Relaxed structures from a DFT study of MoOCl4 adsorbed on Si-terminated tetragonal MoSi2(112)

They can include metastable forms and reference structures, such as a clean host or a free molecule. Learned potentials proposed many of the starting structures, and made any amorphous part.

A slab (Cl4Mo25OSi60), relaxed in rev-vdW-DF2 with the first 48 atoms held:
90
Lattice="12.8556 0 0 -3.222 9.6417 0 0 0 25" pbc="T T F"
Si 3.178 3.18 6
Si 9.606 3.18 6
Si -0.039 6.394 6
Si 6.389 6.394 6
Si 3.172 9.608 6
Si 9.6 9.608 6
Si 5.609 2.397 6.673
Si 12.036 2.397 6.673
Si 2.392 5.611 6.673
Si 8.82 5.611 6.673
Si -0.825 8.825 6.673
Si 5.603 8.825 6.673
Mo 1.581 1.583 7.321
Mo 8.009 1.583 7.321
Mo 4.793 4.797 7.321
Mo 11.22 4.797 7.321
Mo 1.576 8.011 7.321
Mo 8.004 8.011 7.321
Si 3.982 0.769 7.968
Si 10.41 0.769 7.968
Si 0.765 3.983 7.968
Si 7.193 3.983 7.968
Si 3.977 7.197 7.968
Si 10.404 7.197 7.968
Si 3.196 3.199 8.641
Si 9.624 3.199 8.641
Si -0.02 6.413 8.641
Si 6.407 6.413 8.641
Si 3.191 9.627 8.641
Si 9.619 9.627 8.641
Mo 5.597 2.385 9.289
Mo 12.024 2.385 9.289
Mo 2.38 5.599 9.289
Mo 8.808 5.599 9.289
Mo -0.836 8.813 9.289
Mo 5.591 8.813 9.289
Si 1.57 1.571 9.937
Si 7.997 1.571 9.937
Si 4.781 4.785 9.937
Si 11.209 4.785 9.937
Si 1.564 7.999 9.937
Si 7.992 7.999 9.937
Si 4 0.787 10.609
Si 10.428 0.787 10.609
Si 0.784 4.001 10.609
Si 7.212 4.001 10.609
Si 3.995 7.215 10.609
Si 10.423 7.215 10.609
Mo 3.193 3.199 11.26
Mo 9.614 3.194 11.263
Mo -0.026 6.412 11.256
Mo 6.392 6.404 11.253
Mo 3.188 9.624 11.271
Mo 9.597 9.616 11.252
Si 5.611 2.396 11.843
Si 12.055 2.388 11.839
Si 2.4 5.62 11.843
Si 8.833 5.598 11.832
Si -0.822 8.833 11.849
Si 5.614 8.818 11.844
Si 7.998 1.597 12.714
Si 4.771 4.816 12.714
Si 11.211 4.819 12.715
Si 1.551 8.024 12.723
Si 7.972 8.017 12.679
Si 1.529 1.579 12.808
Mo 0.794 4.03 13.141
Mo -2.406 7.242 13.141
Mo 4.002 0.81 13.176
Mo 10.437 0.806 13.176
Mo 7.227 4.025 13.177
Mo 4.01 7.249 13.183
Si 6.314 0 13.863
Si 3.11 3.227 13.866
Si 9.533 3.199 13.86
Si -0.088 6.447 13.866
Si 6.314 6.446 13.853
Si 9.505 9.601 13.89
Si 5.479 2.623 14.295
Si 2.278 5.823 14.296
Si 8.654 5.944 14.271
Si 11.842 2.748 14.356
Si -1.032 9.127 14.391
Si 5.411 9.216 14.388
O 8.143 7.754 16.084
Mo 8.336 9.413 16.258
Cl 11.877 2.506 16.511
Cl 5.763 9.536 16.548
Cl -2.049 9.316 16.601
Cl 11.536 0.104 18.578

A slab (Cl4Mo25OSi60), relaxed in rev-vdW-DF2 with the first 48 atoms held:
90
Lattice="12.8556 0 0 -3.222 9.6417 0 0 0 25" pbc="T T F"
Si 3.178 3.18 6
Si 9.606 3.18 6
Si -0.039 6.394 6
Si 6.389 6.394 6
Si 3.172 9.608 6
Si 9.6 9.608 6
Si 5.609 2.397 6.673
Si 12.036 2.397 6.673
Si 2.392 5.611 6.673
Si 8.82 5.611 6.673
Si -0.825 8.825 6.673
Si 5.603 8.825 6.673
Mo 1.581 1.583 7.321
Mo 8.009 1.583 7.321
Mo 4.793 4.797 7.321
Mo 11.22 4.797 7.321
Mo 1.576 8.011 7.321
Mo 8.004 8.011 7.321
Si 3.982 0.769 7.968
Si 10.41 0.769 7.968
Si 0.765 3.983 7.968
Si 7.193 3.983 7.968
Si 3.977 7.197 7.968
Si 10.404 7.197 7.968
Si 3.196 3.199 8.641
Si 9.624 3.199 8.641
Si -0.02 6.413 8.641
Si 6.407 6.413 8.641
Si 3.191 9.627 8.641
Si 9.619 9.627 8.641
Mo 5.597 2.385 9.289
Mo 12.024 2.385 9.289
Mo 2.38 5.599 9.289
Mo 8.808 5.599 9.289
Mo -0.836 8.813 9.289
Mo 5.591 8.813 9.289
Si 1.57 1.571 9.937
Si 7.997 1.571 9.937
Si 4.781 4.785 9.937
Si 11.209 4.785 9.937
Si 1.564 7.999 9.937
Si 7.992 7.999 9.937
Si 4 0.787 10.609
Si 10.428 0.787 10.609
Si 0.784 4.001 10.609
Si 7.212 4.001 10.609
Si 3.995 7.215 10.609
Si 10.423 7.215 10.609
Mo 3.188 3.183 11.245
Mo 9.605 3.198 11.28
Mo -0.023 6.399 11.265
Mo 6.393 6.371 11.268
Mo 3.189 9.623 11.286
Mo 9.608 9.619 11.268
Si 5.582 2.42 11.843
Si 12.041 2.416 11.845
Si 2.404 5.597 11.847
Si 8.801 5.618 11.85
Si -0.83 8.823 11.846
Si 5.6 8.833 11.822
Si 4.78 4.77 12.635
Si 1.593 1.561 12.703
Si 8.022 1.571 12.709
Si 11.239 4.784 12.725
Si 1.585 7.969 12.701
Si 8.019 7.994 12.744
Mo 4.028 0.794 13.145
Mo 10.458 0.84 13.161
Mo 0.822 4.038 13.178
Mo -2.409 7.244 13.176
Mo 4.059 7.176 13.168
Mo 7.206 4.063 13.253
Si 3.169 3.101 13.938
Si 9.653 3.141 13.881
Si -0.002 6.379 13.858
Si 3.217 9.434 13.89
Si 9.644 9.572 13.877
Si 6.44 6.402 13.951
Si 5.901 8.733 14.246
Si 5.932 2.038 14.257
Si -0.544 2.294 14.315
Si 9.116 5.49 14.32
Si -0.594 8.749 14.326
Si 2.539 5.579 14.439
O 6.305 3.336 15.213
Mo 4.743 4.766 15.498
Cl 3.141 2.847 16.141
Cl 6.461 6.455 16.273
Cl 2.722 6.136 16.552
Cl 5.142 4.263 17.796

A slab (Cl4Mo25OSi60, net moment 2 μB), relaxed in rev-vdW-DF2 with the first 48 atoms held:
90
Lattice="12.8556 0 0 -3.222 9.6417 0 0 0 25" pbc="T T F"
Si 3.178 3.18 6
Si 9.606 3.18 6
Si -0.039 6.394 6
Si 6.389 6.394 6
Si 3.172 9.608 6
Si 9.6 9.608 6
Si 5.609 2.397 6.673
Si 12.036 2.397 6.673
Si 2.392 5.611 6.673
Si 8.82 5.611 6.673
Si -0.825 8.825 6.673
Si 5.603 8.825 6.673
Mo 1.581 1.583 7.321
Mo 8.009 1.583 7.321
Mo 4.793 4.797 7.321
Mo 11.22 4.797 7.321
Mo 1.576 8.011 7.321
Mo 8.004 8.011 7.321
Si 3.982 0.769 7.968
Si 10.41 0.769 7.968
Si 0.765 3.983 7.968
Si 7.193 3.983 7.968
Si 3.977 7.197 7.968
Si 10.404 7.197 7.968
Si 3.196 3.199 8.641
Si 9.624 3.199 8.641
Si -0.02 6.413 8.641
Si 6.407 6.413 8.641
Si 3.191 9.627 8.641
Si 9.619 9.627 8.641
Mo 5.597 2.385 9.289
Mo 12.024 2.385 9.289
Mo 2.38 5.599 9.289
Mo 8.808 5.599 9.289
Mo -0.836 8.813 9.289
Mo 5.591 8.813 9.289
Si 1.57 1.571 9.937
Si 7.997 1.571 9.937
Si 4.781 4.785 9.937
Si 11.209 4.785 9.937
Si 1.564 7.999 9.937
Si 7.992 7.999 9.937
Si 4 0.787 10.609
Si 10.428 0.787 10.609
Si 0.784 4.001 10.609
Si 7.212 4.001 10.609
Si 3.995 7.215 10.609
Si 10.423 7.215 10.609
Mo 3.191 3.198 11.262
Mo 9.616 3.189 11.254
Mo -0.025 6.403 11.261
Mo 6.397 6.401 11.252
Mo 3.182 9.609 11.255
Mo 9.617 9.617 11.255
Si 5.601 2.405 11.83
Si 12.039 2.406 11.839
Si 8.816 5.617 11.83
Si -0.83 8.837 11.839
Si 2.401 5.622 11.85
Si 5.592 8.815 11.861
Si 8.029 1.536 12.728
Si 1.585 1.572 12.738
Si 4.82 4.796 12.732
Si 11.222 4.782 12.736
Si 1.6 7.995 12.713
Si 7.992 7.988 12.756
Mo 10.453 0.799 13.149
Mo 7.248 4.012 13.149
Mo 4.019 0.81 13.157
Mo 0.802 4.022 13.157
Mo -2.416 7.232 13.164
Mo 4.027 7.231 13.217
Si 3.217 3.148 13.848
Si 9.637 3.143 13.853
Si 0.009 6.345 13.855
Si 9.627 9.569 13.856
Si 6.392 6.315 13.979
Si 3.126 9.486 13.999
Si 5.924 2.217 14.254
Si -0.651 2.326 14.293
Si 8.951 5.569 14.284
Si -0.585 8.699 14.292
Si 2.636 5.478 14.413
Si 5.848 8.755 14.426
O 5.564 8.704 16.075
Cl 5.957 5.694 16.326
Mo 4.235 7.39 16.441
Cl 2.521 9.097 16.391
Cl 2.419 5.491 16.583
Cl 4.099 7.183 18.722

A slab (Cl4Mo25OSi60, net moment 1.8 μB), relaxed in rev-vdW-DF2 with the first 48 atoms held:
90
Lattice="12.8556 0 0 -3.222 9.6417 0 0 0 25" pbc="T T F"
Si 3.178 3.18 6
Si 9.606 3.18 6
Si -0.039 6.394 6
Si 6.389 6.394 6
Si 3.172 9.608 6
Si 9.6 9.608 6
Si 5.609 2.397 6.673
Si 12.036 2.397 6.673
Si 2.392 5.611 6.673
Si 8.82 5.611 6.673
Si -0.825 8.825 6.673
Si 5.603 8.825 6.673
Mo 1.581 1.583 7.321
Mo 8.009 1.583 7.321
Mo 4.793 4.797 7.321
Mo 11.22 4.797 7.321
Mo 1.576 8.011 7.321
Mo 8.004 8.011 7.321
Si 3.982 0.769 7.968
Si 10.41 0.769 7.968
Si 0.765 3.983 7.968
Si 7.193 3.983 7.968
Si 3.977 7.197 7.968
Si 10.404 7.197 7.968
Si 3.196 3.199 8.641
Si 9.624 3.199 8.641
Si -0.02 6.413 8.641
Si 6.407 6.413 8.641
Si 3.191 9.627 8.641
Si 9.619 9.627 8.641
Mo 5.597 2.385 9.289
Mo 12.024 2.385 9.289
Mo 2.38 5.599 9.289
Mo 8.808 5.599 9.289
Mo -0.836 8.813 9.289
Mo 5.591 8.813 9.289
Si 1.57 1.571 9.937
Si 7.997 1.571 9.937
Si 4.781 4.785 9.937
Si 11.209 4.785 9.937
Si 1.564 7.999 9.937
Si 7.992 7.999 9.937
Si 4 0.787 10.609
Si 10.428 0.787 10.609
Si 0.784 4.001 10.609
Si 7.212 4.001 10.609
Si 3.995 7.215 10.609
Si 10.423 7.215 10.609
Mo 3.191 3.192 11.267
Mo 9.614 3.197 11.27
Mo -0.028 6.41 11.256
Mo 6.394 6.403 11.263
Mo 3.186 9.614 11.264
Mo 9.62 9.627 11.288
Si 5.615 2.378 11.838
Si 2.379 5.616 11.834
Si 8.822 5.612 11.844
Si -0.828 8.835 11.841
Si 5.612 8.815 11.849
Si 12.049 2.386 11.855
Si 1.587 1.601 12.682
Si 7.993 1.584 12.74
Si 4.793 4.807 12.651
Si 11.211 4.804 12.737
Si 1.574 8.002 12.742
Si 7.995 8.022 12.765
Mo 4.011 0.791 13.148
Mo 10.44 0.797 13.143
Mo 0.785 4.026 13.137
Mo -2.413 7.228 13.148
Mo 7.218 4.024 13.178
Mo 4.009 7.222 13.176
Si -0.02 6.373 13.849
Si 9.565 3.196 13.861
Si 6.358 6.429 13.861
Si 3.123 9.633 13.877
Si 9.605 9.599 13.919
Si 2.993 3.018 14.126
Si 5.439 2.636 14.258
Si 2.556 5.495 14.265
Si 8.762 5.81 14.306
Si 5.53 9.027 14.315
Si 11.918 2.602 14.411
Si -0.675 8.735 14.394
O -0.665 2.334 16.051
Cl 2.406 2.452 16.331
Mo 0.45 0.89 16.515
Cl -0.864 8.771 16.595
Cl 8.534 8.821 16.763
Cl 0.689 1.077 18.802

A slab (Cl4Mo25OSi60, net moment 0.8 μB), relaxed in rev-vdW-DF2 with the first 48 atoms held:
90
Lattice="12.8556 0 0 -3.222 9.6417 0 0 0 25" pbc="T T F"
Si 3.178 3.18 6
Si 9.606 3.18 6
Si -0.039 6.394 6
Si 6.389 6.394 6
Si 3.172 9.608 6
Si 9.6 9.608 6
Si 5.609 2.397 6.673
Si 12.036 2.397 6.673
Si 2.392 5.611 6.673
Si 8.82 5.611 6.673
Si -0.825 8.825 6.673
Si 5.603 8.825 6.673
Mo 1.581 1.583 7.321
Mo 8.009 1.583 7.321
Mo 4.793 4.797 7.321
Mo 11.22 4.797 7.321
Mo 1.576 8.011 7.321
Mo 8.004 8.011 7.321
Si 3.982 0.769 7.968
Si 10.41 0.769 7.968
Si 0.765 3.983 7.968
Si 7.193 3.983 7.968
Si 3.977 7.197 7.968
Si 10.404 7.197 7.968
Si 3.196 3.199 8.641
Si 9.624 3.199 8.641
Si -0.02 6.413 8.641
Si 6.407 6.413 8.641
Si 3.191 9.627 8.641
Si 9.619 9.627 8.641
Mo 5.597 2.385 9.289
Mo 12.024 2.385 9.289
Mo 2.38 5.599 9.289
Mo 8.808 5.599 9.289
Mo -0.836 8.813 9.289
Mo 5.591 8.813 9.289
Si 1.57 1.571 9.937
Si 7.997 1.571 9.937
Si 4.781 4.785 9.937
Si 11.209 4.785 9.937
Si 1.564 7.999 9.937
Si 7.992 7.999 9.937
Si 4 0.787 10.609
Si 10.428 0.787 10.609
Si 0.784 4.001 10.609
Si 7.212 4.001 10.609
Si 3.995 7.215 10.609
Si 10.423 7.215 10.609
Mo 3.179 3.173 11.226
Mo 9.62 3.185 11.268
Mo -0.025 6.405 11.281
Mo 6.401 6.401 11.262
Mo 3.181 9.629 11.296
Mo 9.607 9.611 11.258
Si 12.043 2.4 11.846
Si 2.397 5.61 11.815
Si 8.823 5.621 11.841
Si 5.618 8.825 11.839
Si 5.574 2.393 11.946
Si -0.839 8.853 11.855
Si 1.604 1.567 12.703
Si 8.041 1.579 12.667
Si 11.234 4.767 12.704
Si 1.608 7.969 12.691
Si 8.01 7.993 12.746
Si 4.818 4.726 12.764
Mo 4.046 7.239 13.145
Mo 3.994 0.793 13.203
Mo 10.452 0.806 13.167
Mo 0.834 4.001 13.17
Mo 7.266 4.022 13.163
Mo -2.408 7.237 13.176
Si 9.677 3.142 13.869
Si 0.022 6.226 13.878
Si 6.439 6.355 13.866
Si 3.168 9.532 13.918
Si 9.646 9.553 13.86
Si 3.221 3.065 13.998
Si 2.774 5.409 14.213
Si -0.521 2.236 14.313
Si 9.056 5.512 14.299
Si -0.466 8.443 14.286
Si 5.782 8.745 14.3
Si 6.373 2.386 14.73
O 3.293 0.042 15.231
Mo 5.042 0.799 15.972
Cl 3.579 2.898 16.255
Cl 2.784 8.301 16.367
Cl 7.13 2.027 16.863
Cl 4.298 0.594 18.197
